Relaxed structures: Pnma BaCu2Se2(001) on Pm-3m K3OI(110)

3 cells of BaCu2Se2(001) on 3 of K3OI(110), with [100] along [1-11]; the film is strained by +2.8% and −4.2% in the plane and +0.8% along its normal. The learned potential PET-MAD placed the film on the substrate, for up to three pairs of terminations. DFT then relaxed up to 6 Å on each side of the interface, with the rest of the substrate held and the rest of the film rigid, and the same atoms of each slab alone.

The interface (30 Ba, 60 Cu, 15 I, 45 K, 15 O and 60 Se atoms), relaxed in r2SCAN+rVV10:
225
Lattice="5.2581 7.4361 0 -10.5163 7.4361 0 0 0 60.48" pbc="T T F"
K -2.631 5.526 7.604
K 2.627 5.526 7.604
K -2.631 12.962 7.604
K 0.001 3.362 9.167
O -2.634 3.775 9.231
O 2.624 3.775 9.231
I -5.256 7.195 9.186
I 0.002 7.195 9.186
K -5.257 10.798 9.167
K 0.001 10.798 9.167
O -2.634 11.211 9.231
I -5.256 14.631 9.186
K -7.891 9.15 10.857
K -2.633 9.15 10.857
K 2.625 9.15 10.857
K -2.632 5.486 11.155
K 2.626 5.486 11.155
K -2.632 12.922 11.155
K 0 0 12.88
I -5.258 3.718 12.88
I 0 3.718 12.88
O -7.887 7.436 12.88
K -5.258 7.436 12.88
O -2.629 7.436 12.88
K 0 7.436 12.88
O 2.629 7.436 12.88
I -5.258 11.154 12.88
K -2.629 1.859 14.739
K -7.887 5.577 14.739
K -2.629 5.577 14.739
K 2.629 5.577 14.739
K -7.887 9.295 14.739
K -2.629 9.295 14.739
I 0 0 16.598
K -5.258 3.718 16.598
O -2.629 3.718 16.598
K 0 3.718 16.598
O 2.629 3.718 16.598
I -5.258 7.436 16.598
I 0 7.436 16.598
K -5.258 11.154 16.598
O -2.629 11.154 16.598
K -2.629 1.859 18.457
K -7.887 5.577 18.457
K -2.629 5.577 18.457
K 2.629 5.577 18.457
K -7.887 9.295 18.457
K -2.629 9.295 18.457
K -5.263 7.428 20.187
K -0.008 0.011 20.26
I -0.003 3.724 20.302
O -7.899 7.435 20.293
O -2.589 7.4 20.295
K 0.025 7.449 20.286
I 0.021 11.134 20.293
I -5.25 11.168 20.326
O 2.619 7.436 20.365
K -2.496 5.561 22.122
K -7.898 9.368 22.125
K 2.598 5.532 22.208
K -7.959 5.652 22.229
K -2.655 9.172 22.193
K 2.663 9.25 22.259
I -5.281 7.415 23.555
I 0.015 0.173 23.772
K -5.253 3.837 23.799
O -2.656 11.037 23.928
O -2.655 3.883 24.14
I -0.016 7.379 24.146
O -7.82 11.096 24.178
K -5.183 11.294 24.207
K 0.144 3.607 24.781
Cu -2.65 2.72 25.496
Cu -2.269 10.748 25.643
K -3.118 6.115 25.698
K -7.428 8.905 25.667
K 2.7 5.59 25.816
Cu 0.628 8.842 26.287
Cu -0.132 0.325 26.502
Se -4.159 13.206 26.948
Se -0.399 10.858 27.03
Se 2.918 8.526 27.095
Cu -1.836 9.091 27.454
Cu -5.238 11.387 27.679
Se -5.793 7.059 28.039
Se 1.129 2.018 28.054
Se -2.199 4.666 28.201
Cu -4.353 8.974 28.266
Cu -0.826 6.605 28.491
Cu 2.505 3.935 28.577
Cu -1.089 2.646 28.727
Cu -4.41 5.28 28.814
Cu -7.884 7.788 28.935
Se 1.303 5.864 29.459
Ba -2.478 11.771 29.473
Ba 4.481 6.74 29.557
Se -2.313 8.266 29.556
Ba 0.996 9.229 29.605
Se -5.94 10.565 29.649
Ba -5.199 7.835 31.243
Se -1.434 2.072 31.28
Ba 1.73 2.897 31.314
Se -4.927 4.565 31.265
Ba -1.67 5.384 31.268
Se -8.441 7.03 31.265
Cu 1.61 6.356 31.871
Cu -1.895 8.834 31.871
Cu -5.401 11.313 31.871
Cu 0.025 0.408 32.639
Cu -3.48 2.887 32.639
Cu -6.985 5.366 32.639
Se 3.873 5.843 32.647
Se 0.367 8.321 32.647
Se -3.138 10.8 32.647
Cu -0.923 2.765 33.573
Se 0.489 4.763 33.567
Cu -4.428 5.244 33.573
Se -3.016 7.242 33.567
Cu -7.934 7.723 33.573
Se -6.522 9.721 33.567
Cu 2.75 4.25 34.343
Cu -0.756 6.728 34.343
Cu -4.261 9.207 34.343
Se 0.534 1.121 34.932
Se -2.972 3.6 34.932
Se -6.477 6.078 34.932
Ba 2.538 7.684 35.005
Ba -0.968 10.162 35.005
Ba -4.473 12.641 35.005
Ba -0.093 3.965 36.628
Ba -3.598 6.444 36.628
Ba -7.103 8.923 36.628
Se 3.161 4.842 36.7
Se -0.345 7.321 36.7
Se -3.85 9.8 36.7
Cu 0.119 0.53 37.288
Cu -3.386 3.009 37.288
Cu -6.892 5.487 37.288
Cu 1.702 6.486 38.059
Se 3.119 8.481 38.066
Cu -1.803 8.964 38.059
Se -0.387 10.96 38.066
Cu -5.309 11.443 38.059
Se -3.892 13.438 38.066
Se 1.243 2.125 38.984
Cu 2.653 4.128 38.991
Se -2.262 4.604 38.984
Cu -0.852 6.606 38.991
Se -5.768 7.083 38.984
Cu -4.358 9.085 38.991
Cu -1.02 2.638 39.76
Cu -4.525 5.117 39.76
Cu -8.03 7.595 39.76
Se 1.198 5.762 40.349
Se -2.307 8.241 40.349
Se -5.813 10.719 40.349
Ba 4.452 6.643 40.421
Ba 0.946 9.121 40.421
Ba -2.559 11.6 40.421
Ba 1.822 2.926 42.045
Ba -1.683 5.404 42.045
Ba -5.189 7.883 42.045
Se -1.43 2.045 42.117
Se -4.935 4.523 42.117
Se -8.44 7.002 42.117
Cu 1.61 6.356 42.706
Cu -1.895 8.834 42.706
Cu -5.401 11.313 42.706
Cu 0.025 0.408 43.474
Cu -3.48 2.887 43.474
Cu -6.985 5.366 43.474
Se 3.873 5.843 43.482
Se 0.367 8.321 43.482
Se -3.138 10.8 43.482
Cu -0.923 2.765 44.408
Se 0.489 4.763 44.402
Cu -4.428 5.244 44.408
Se -3.016 7.242 44.402
Cu -7.934 7.723 44.408
Se -6.522 9.721 44.402
Cu 2.75 4.25 45.178
Cu -0.756 6.728 45.178
Cu -4.261 9.207 45.178
Se 0.534 1.121 45.767
Se -2.972 3.6 45.767
Se -6.477 6.078 45.767
Ba 2.538 7.684 45.84
Ba -0.968 10.162 45.84
Ba -4.473 12.641 45.84
Ba -0.093 3.965 47.463
Se 3.161 4.842 47.535
Ba -3.598 6.444 47.463
Se -0.345 7.321 47.535
Ba -7.103 8.923 47.463
Se -3.85 9.8 47.535
Cu 0.075 0.478 48.071
Cu -3.431 2.957 48.071
Cu -6.936 5.436 48.071
Cu 1.678 6.476 48.921
Se 3.109 8.488 48.908
Cu -1.828 8.955 48.921
Se -0.396 10.966 48.908
Cu -5.333 11.433 48.921
Se -3.902 13.445 48.908
Se 1.264 2.159 49.733
Se -2.241 4.637 49.733
Se -5.747 7.116 49.733
Cu 2.678 4.175 49.848
Cu -0.828 6.654 49.848
Cu -4.333 9.133 49.848
Cu -1.036 2.624 50.562
Cu -4.542 5.103 50.562
Cu -8.047 7.581 50.562
Se 1.255 5.861 51.274
Ba 4.517 6.766 51.313
Se -2.251 8.339 51.274
Ba 1.011 9.245 51.313
Se -5.756 10.818 51.274
Ba -2.494 11.723 51.313
Ba 1.711 2.797 52.666
Ba -1.794 5.276 52.666
Ba -5.3 7.755 52.666
Se -1.377 2.148 52.892
Se -4.882 4.627 52.892
Se -8.387 7.106 52.892

The strained slab of Pnma BaCu2Se2(001) alone (30 Ba, 60 Cu and 60 Se atoms), relaxed in r2SCAN+rVV10:
150
Lattice="5.2581 7.4361 0 -10.5163 7.4361 0 0 0 40.96" pbc="T T F"
Se -1.597 9.648 6.677
Cu 0.4 9.084 7.603
Cu -2.887 11.219 7.702
Se 2.436 8.031 7.889
Se -4.04 13.177 8.174
Cu -2.747 2.853 8.312
Cu -0.744 1.481 8.356
Cu -1.971 8.941 8.76
Cu -5.011 11.335 9.051
Se 1.203 1.974 9.435
Se -5.732 6.995 9.411
Cu -8.04 7.392 9.433
Se -2.317 4.739 9.485
Cu -4.421 8.966 9.686
Cu -0.855 6.65 9.822
Cu 2.374 3.999 9.943
Cu -0.923 2.947 10.336
Cu -4.378 5.395 10.424
Ba 4.481 6.694 10.832
Se 1.21 5.87 10.872
Se -2.285 8.335 10.932
Ba -2.431 11.821 10.927
Ba 1.014 9.163 10.957
Se -6.011 10.653 10.955
Se -1.442 2.08 12.629
Ba -5.279 7.876 12.595
Ba 1.75 2.877 12.693
Se -4.921 4.536 12.66
Ba -1.678 5.425 12.66
Se -8.473 7.027 12.696
Cu 1.584 6.361 13.244
Cu -1.921 8.84 13.244
Cu -5.426 11.318 13.244
Cu 0 0.414 14.012
Cu -3.506 2.892 14.012
Cu -7.011 5.371 14.012
Se 3.847 5.848 14.02
Se 0.342 8.326 14.02
Se -3.164 10.805 14.02
Cu -0.949 2.77 14.946
Se 0.463 4.769 14.94
Cu -4.454 5.249 14.946
Se -3.042 7.247 14.94
Cu -7.959 7.728 14.946
Se -6.548 9.726 14.94
Cu 2.724 4.255 15.716
Cu -0.781 6.734 15.716
Cu -4.287 9.212 15.716
Se 0.508 1.126 16.305
Se -2.998 3.605 16.305
Se -6.503 6.084 16.305
Ba 2.512 7.689 16.378
Ba -0.993 10.167 16.378
Ba -4.499 12.646 16.378
Ba -0.118 3.97 18.001
Ba -3.624 6.449 18.001
Ba -7.129 8.928 18.001
Se 3.135 4.848 18.073
Se -0.37 7.326 18.073
Se -3.876 9.805 18.073
Cu 0.093 0.535 18.661
Cu -3.412 3.014 18.661
Cu -6.917 5.493 18.661
Cu 1.676 6.491 19.432
Se 3.093 8.486 19.439
Cu -1.829 8.97 19.432
Se -0.413 10.965 19.439
Cu -5.335 11.448 19.432
Se -3.918 13.444 19.439
Se 1.218 2.13 20.357
Cu 2.628 4.133 20.364
Se -2.288 4.609 20.357
Cu -0.878 6.612 20.364
Se -5.793 7.088 20.357
Cu -4.383 9.09 20.364
Cu -1.045 2.643 21.133
Cu -4.551 5.122 21.133
Cu -8.056 7.601 21.133
Se 1.173 5.767 21.722
Se -2.333 8.246 21.722
Se -5.838 10.724 21.722
Ba 4.426 6.648 21.794
Ba 0.92 9.126 21.794
Ba -2.585 11.605 21.794
Ba 1.797 2.931 23.419
Ba -1.709 5.41 23.419
Ba -5.214 7.888 23.419
Se -1.455 2.05 23.49
Se -4.961 4.528 23.49
Se -8.466 7.007 23.49
Cu 1.584 6.361 24.079
Cu -1.921 8.84 24.079
Cu -5.426 11.318 24.079
Cu 0 0.414 24.847
Cu -3.506 2.892 24.847
Cu -7.011 5.371 24.847
Se 3.847 5.848 24.855
Se 0.342 8.326 24.855
Se -3.164 10.805 24.855
Cu -0.949 2.77 25.781
Se 0.463 4.769 25.775
Cu -4.454 5.249 25.781
Se -3.042 7.247 25.775
Cu -7.959 7.728 25.781
Se -6.548 9.726 25.775
Cu 2.724 4.255 26.551
Cu -0.781 6.734 26.551
Cu -4.287 9.212 26.551
Se 0.508 1.126 27.14
Se -2.998 3.605 27.14
Se -6.503 6.084 27.14
Ba 2.512 7.689 27.213
Ba -0.993 10.167 27.213
Ba -4.499 12.646 27.213
Ba -0.118 3.97 28.836
Ba -3.624 6.449 28.836
Ba -7.129 8.928 28.836
Se 3.135 4.848 28.908
Se -0.37 7.326 28.908
Se -3.876 9.805 28.908
Cu 0.049 0.483 29.444
Cu -3.456 2.962 29.444
Cu -6.962 5.441 29.444
Cu 1.652 6.481 30.294
Se 3.083 8.493 30.281
Cu -1.853 8.96 30.294
Se -0.422 10.972 30.281
Cu -5.359 11.438 30.294
Se -3.927 13.45 30.281
Se 1.238 2.164 31.106
Se -2.267 4.642 31.106
Se -5.772 7.121 31.106
Cu 2.652 4.18 31.221
Cu -0.853 6.659 31.221
Cu -4.359 9.138 31.221
Cu -1.062 2.629 31.935
Cu -4.567 5.108 31.935
Cu -8.073 7.587 31.935
Se 1.229 5.866 32.647
Se -2.276 8.345 32.647
Se -5.782 10.823 32.647
Ba 4.491 6.771 32.686
Ba 0.986 9.25 32.686
Ba -2.52 11.729 32.686
Ba 1.686 2.803 34.039
Ba -1.82 5.281 34.039
Ba -5.325 7.76 34.039
Se -1.402 2.154 34.265
Se -4.908 4.633 34.265
Se -8.413 7.111 34.265

The interface (30 Ba, 60 Cu, 15 I, 45 K, 15 O and 60 Se atoms), relaxed in r2SCAN+rVV10:
225
Lattice="5.2581 7.4361 0 -10.5163 7.4361 0 0 0 60.48" pbc="T T F"
K -2.631 5.526 7.133
K 2.627 5.526 7.133
K -2.631 12.962 7.133
K 0.001 3.362 8.696
I -5.256 7.195 8.714
I 0.002 7.195 8.714
K -5.257 10.798 8.696
K 0.001 10.798 8.696
I -5.256 14.631 8.714
O -2.634 3.775 8.76
O 2.624 3.775 8.76
O -2.634 11.211 8.76
K -7.891 9.15 10.385
K -2.633 9.15 10.385
K 2.625 9.15 10.385
K -2.632 5.486 10.684
K 2.626 5.486 10.684
K -2.632 12.922 10.684
K 0 0 12.408
I -5.258 3.718 12.408
I 0 3.718 12.408
O -7.887 7.436 12.408
K -5.258 7.436 12.408
O -2.629 7.436 12.408
K 0 7.436 12.408
O 2.629 7.436 12.408
I -5.258 11.154 12.408
K -2.629 1.859 14.267
K -7.887 5.577 14.267
K -2.629 5.577 14.267
K 2.629 5.577 14.267
K -7.887 9.295 14.267
K -2.629 9.295 14.267
I 0 0 16.126
K -5.258 3.718 16.126
O -2.629 3.718 16.126
K 0 3.718 16.126
O 2.629 3.718 16.126
I -5.258 7.436 16.126
I 0 7.436 16.126
K -5.258 11.154 16.126
O -2.629 11.154 16.126
K -2.629 1.859 17.985
K -7.887 5.577 17.985
K -2.629 5.577 17.985
K 2.629 5.577 17.985
K -7.887 9.295 17.985
K -2.629 9.295 17.985
I 0.007 3.68 19.804
O -7.915 7.413 19.832
O -2.64 7.429 19.826
K 0.009 7.468 19.842
O 2.655 7.464 19.819
I -5.263 11.098 19.786
I -0.015 11.112 19.826
K 0.005 0.014 19.888
K -5.284 7.423 19.856
K -2.614 5.437 21.533
K 2.683 5.491 21.565
K -2.726 12.864 21.612
K -7.913 9.19 21.856
K -2.697 9.158 21.888
K 2.708 9.209 21.901
I 0.105 7.338 23.333
O 2.631 3.797 23.403
I -5.393 7.13 23.393
O -2.622 3.817 23.544
O -2.68 11.142 23.559
K 0.021 10.825 23.704
I -5.245 14.766 23.751
K 0.023 3.496 23.869
K -5.359 10.637 24.031
K -2.532 5.903 24.856
K 2.553 5.557 25.087
K -2.696 12.932 25.099
Se -7.158 10.402 27.134
Se -0.18 5.391 27.164
Se -3.681 7.906 27.18
Cu -2.321 9.88 27.48
Cu 1.109 7.405 27.59
Cu -5.785 12.331 27.632
Cu 1.394 3.876 28.076
Cu -2.12 6.392 28.123
Cu -5.647 8.856 28.062
Se 3.468 6.908 28.322
Se -0.029 9.423 28.307
Se -3.478 11.914 28.297
Ba -2.063 2.785 28.489
Ba -9.069 7.795 28.534
Ba -5.511 5.301 28.598
Se 0.761 3.05 30.315
Se -2.726 5.522 30.331
Ba 0.523 6.411 30.348
Se -6.248 8.018 30.32
Ba -2.978 8.917 30.31
Ba -6.506 11.36 30.358
Cu 3.839 7.399 30.688
Cu 0.335 9.876 30.685
Cu -3.158 12.376 30.686
Se 2.547 9.287 31.57
Se -0.956 11.769 31.585
Se -4.466 14.246 31.572
Cu -1.293 3.849 31.66
Cu -4.803 6.349 31.676
Cu -8.312 8.813 31.668
Cu 1.267 3.766 32.587
Se 2.68 5.763 32.581
Cu -2.239 6.245 32.587
Se -0.825 8.242 32.581
Cu -5.744 8.724 32.587
Se -4.331 10.721 32.581
Cu 1.442 7.724 33.358
Cu -2.063 10.203 33.358
Cu -5.569 12.681 33.358
Se -0.769 4.591 33.946
Se -4.274 7.07 33.946
Se -7.779 9.549 33.946
Ba -0.508 1.232 34.019
Ba -4.013 3.711 34.019
Ba -7.519 6.19 34.019
Ba 2.122 4.949 35.642
Ba -1.384 7.428 35.642
Ba -4.889 9.907 35.642
Se 1.864 8.309 35.714
Se -1.641 10.788 35.714
Se -5.147 13.266 35.714
Cu -1.188 4.004 36.302
Cu -4.693 6.482 36.302
Cu -8.199 8.961 36.302
Se 0.051 2.046 37.08
Se -3.455 4.525 37.08
Se -6.96 7.003 37.08
Cu 3.9 7.481 37.073
Cu 0.394 9.96 37.073
Cu -3.111 12.439 37.073
Se -0.058 5.595 37.998
Cu 1.359 7.592 38.005
Se -3.564 8.074 37.998
Cu -2.146 10.071 38.005
Se -7.069 10.553 37.998
Cu -5.651 12.55 38.005
Cu 1.179 3.633 38.774
Cu -2.326 6.112 38.774
Cu -5.832 8.59 38.774
Ba -2.127 2.69 39.436
Ba -5.633 5.169 39.436
Se 3.385 6.765 39.364
Ba -9.138 7.647 39.436
Se -0.12 9.244 39.364
Se -3.626 11.723 39.364
Se 0.756 3.048 41.132
Se -2.749 5.527 41.132
Ba 0.503 6.408 41.06
Se -6.255 8.006 41.132
Ba -3.002 8.887 41.06
Ba -6.508 11.366 41.06
Cu 3.808 7.351 41.72
Cu 0.302 9.83 41.72
Cu -3.203 12.309 41.72
Cu -1.271 3.875 42.488
Cu -4.777 6.354 42.488
Cu -8.282 8.832 42.488
Se 2.57 9.314 42.496
Se -0.936 11.792 42.496
Se -4.441 14.271 42.496
Cu 1.267 3.766 43.422
Se 2.68 5.763 43.416
Cu -2.239 6.245 43.422
Se -0.825 8.242 43.416
Cu -5.744 8.724 43.422
Se -4.331 10.721 43.416
Cu 1.442 7.724 44.193
Cu -2.063 10.203 44.193
Cu -5.569 12.681 44.193
Se -0.769 4.591 44.781
Se -4.274 7.07 44.781
Se -7.779 9.549 44.781
Ba -0.508 1.232 44.854
Ba -4.013 3.711 44.854
Ba -7.519 6.19 44.854
Ba 2.122 4.949 46.477
Ba -1.384 7.428 46.477
Se 1.864 8.309 46.549
Ba -4.889 9.907 46.477
Se -1.641 10.788 46.549
Se -5.147 13.266 46.549
Cu -1.188 4.004 47.137
Cu -4.693 6.482 47.137
Cu -8.199 8.961 47.137
Se 0.051 2.046 47.915
Se -3.455 4.525 47.915
Se -6.96 7.003 47.915
Cu 3.9 7.481 47.908
Cu 0.394 9.96 47.908
Cu -3.111 12.439 47.908
Cu 1.334 7.567 48.834
Cu -2.172 10.046 48.834
Cu -5.677 12.524 48.834
Se -0.078 5.573 48.87
Se -3.584 8.052 48.87
Se -7.089 10.53 48.87
Cu 1.179 3.634 49.742
Cu -2.326 6.112 49.742
Cu -5.832 8.591 49.742
Ba -2.126 2.68 50.152
Ba -5.631 5.159 50.152
Se 3.397 6.771 50.166
Ba -9.136 7.638 50.152
Se -0.108 9.25 50.166
Se -3.614 11.729 50.166
Ba 0.584 6.516 51.916
Ba -2.921 8.995 51.916
Ba -6.426 11.473 51.916
Se 0.868 3.197 52.129
Se -2.638 5.676 52.129
Se -6.143 8.154 52.129
Cu 4.009 7.631 52.408
Cu 0.504 10.109 52.408
Cu -3.001 12.588 52.408
Cu -1.465 3.618 52.88
Cu -4.97 6.097 52.88
Cu -8.475 8.575 52.88
Se 2.435 9.122 53.359
Se -1.07 11.601 53.359
Se -4.575 14.079 53.359

The strained slab of Pnma BaCu2Se2(001) alone (30 Ba, 60 Cu and 60 Se atoms), relaxed in r2SCAN+rVV10:
150
Lattice="5.2581 7.4361 0 -10.5163 7.4361 0 0 0 40.32" pbc="T T F"
Se -0.201 5.407 7.048
Se -3.705 7.886 7.048
Se -7.211 10.364 7.048
Cu 1.167 7.332 7.52
Cu -2.338 9.811 7.52
Cu -5.843 12.289 7.52
Cu 1.367 3.905 7.953
Cu -2.139 6.384 7.956
Cu -5.644 8.863 7.953
Se 3.505 6.922 8.238
Se 0 9.401 8.239
Se -3.505 11.88 8.239
Ba -2.039 2.801 8.47
Ba -5.544 5.281 8.47
Ba -9.05 7.759 8.47
Se 0.766 3.052 10.242
Se -2.74 5.53 10.242
Ba 0.502 6.401 10.243
Se -6.245 8.01 10.242
Ba -3.003 8.88 10.243
Ba -6.509 11.359 10.243
Cu 3.835 7.388 10.608
Cu 0.329 9.867 10.609
Cu -3.176 12.346 10.609
Se 2.545 9.281 11.508
Se -0.961 11.76 11.508
Se -4.466 14.238 11.508
Cu -1.302 3.848 11.583
Cu -4.809 6.329 11.583
Cu -8.313 8.807 11.583
Cu 1.261 3.761 12.501
Se 2.674 5.758 12.495
Cu -2.244 6.24 12.501
Se -0.831 8.237 12.495
Cu -5.75 8.719 12.501
Se -4.336 10.716 12.495
Cu 1.436 7.719 13.271
Cu -2.069 10.197 13.271
Cu -5.574 12.676 13.271
Ba -0.513 1.227 13.932
Ba -4.019 3.706 13.932
Se -0.774 4.586 13.86
Ba -7.524 6.185 13.932
Se -4.28 7.065 13.86
Se -7.785 9.544 13.86
Ba 2.116 4.944 15.556
Ba -1.389 7.423 15.556
Se 1.858 8.304 15.627
Ba -4.895 9.902 15.556
Se -1.647 10.782 15.627
Se -5.152 13.261 15.627
Cu -1.194 3.999 16.215
Cu -4.699 6.477 16.215
Cu -8.204 8.956 16.215
Se 0.045 2.041 16.993
Se -3.461 4.519 16.993
Se -6.966 6.998 16.993
Cu 3.894 7.476 16.987
Cu 0.389 9.955 16.987
Cu -3.117 12.434 16.987
Se -0.064 5.59 17.912
Cu 1.354 7.587 17.919
Se -3.57 8.069 17.912
Cu -2.152 10.066 17.919
Se -7.075 10.548 17.912
Cu -5.657 12.544 17.919
Cu 1.174 3.628 18.687
Cu -2.332 6.106 18.687
Cu -5.837 8.585 18.687
Ba -2.133 2.685 19.349
Ba -5.638 5.163 19.349
Se 3.379 6.76 19.277
Ba -9.144 7.642 19.349
Se -0.126 9.239 19.277
Se -3.631 11.717 19.277
Se 0.751 3.043 21.045
Se -2.755 5.522 21.045
Ba 0.498 6.403 20.973
Se -6.26 8.001 21.045
Ba -3.008 8.882 20.973
Ba -6.513 11.36 20.973
Cu 3.802 7.346 21.634
Cu 0.297 9.825 21.634
Cu -3.209 12.304 21.634
Cu -1.277 3.87 22.402
Cu -4.782 6.348 22.402
Cu -8.288 8.827 22.402
Se 2.564 9.308 22.41
Se -0.941 11.787 22.41
Se -4.447 14.266 22.41
Cu 1.261 3.761 23.336
Se 2.674 5.758 23.329
Cu -2.244 6.24 23.336
Se -0.831 8.237 23.329
Cu -5.75 8.719 23.336
Se -4.336 10.716 23.329
Cu 1.436 7.719 24.106
Cu -2.069 10.197 24.106
Cu -5.574 12.676 24.106
Se -0.774 4.586 24.695
Se -4.28 7.065 24.695
Se -7.785 9.544 24.695
Ba -0.513 1.227 24.767
Ba -4.019 3.706 24.767
Ba -7.524 6.185 24.767
Ba 2.116 4.944 26.391
Ba -1.389 7.423 26.391
Ba -4.895 9.902 26.391
Se 1.858 8.304 26.462
Se -1.647 10.782 26.462
Se -5.152 13.261 26.462
Cu -1.194 3.999 27.05
Cu -4.699 6.477 27.05
Cu -8.204 8.956 27.05
Se 0.045 2.041 27.828
Se -3.461 4.519 27.828
Se -6.966 6.998 27.828
Cu 3.894 7.476 27.822
Cu 0.389 9.955 27.822
Cu -3.117 12.434 27.822
Cu 1.328 7.562 28.747
Cu -2.178 10.041 28.747
Cu -5.683 12.519 28.747
Se -0.084 5.568 28.784
Se -3.59 8.047 28.784
Se -7.095 10.525 28.784
Cu 1.174 3.628 29.655
Cu -2.332 6.107 29.655
Cu -5.837 8.586 29.655
Ba -2.131 2.675 30.066
Ba -5.637 5.154 30.066
Se 3.391 6.766 30.079
Ba -9.142 7.632 30.066
Se -0.114 9.245 30.079
Se -3.62 11.724 30.079
Ba 0.579 6.511 31.83
Ba -2.927 8.99 31.83
Ba -6.432 11.468 31.83
Se 0.862 3.192 32.042
Se -2.644 5.67 32.042
Se -6.149 8.149 32.042
Cu 4.003 7.625 32.321
Cu 0.498 10.104 32.321
Cu -3.007 12.583 32.321
Cu -1.47 3.613 32.794
Cu -4.976 6.092 32.794
Cu -8.481 8.57 32.794
Se 2.429 9.117 33.273
Se -1.076 11.595 33.273
Se -4.581 14.074 33.273
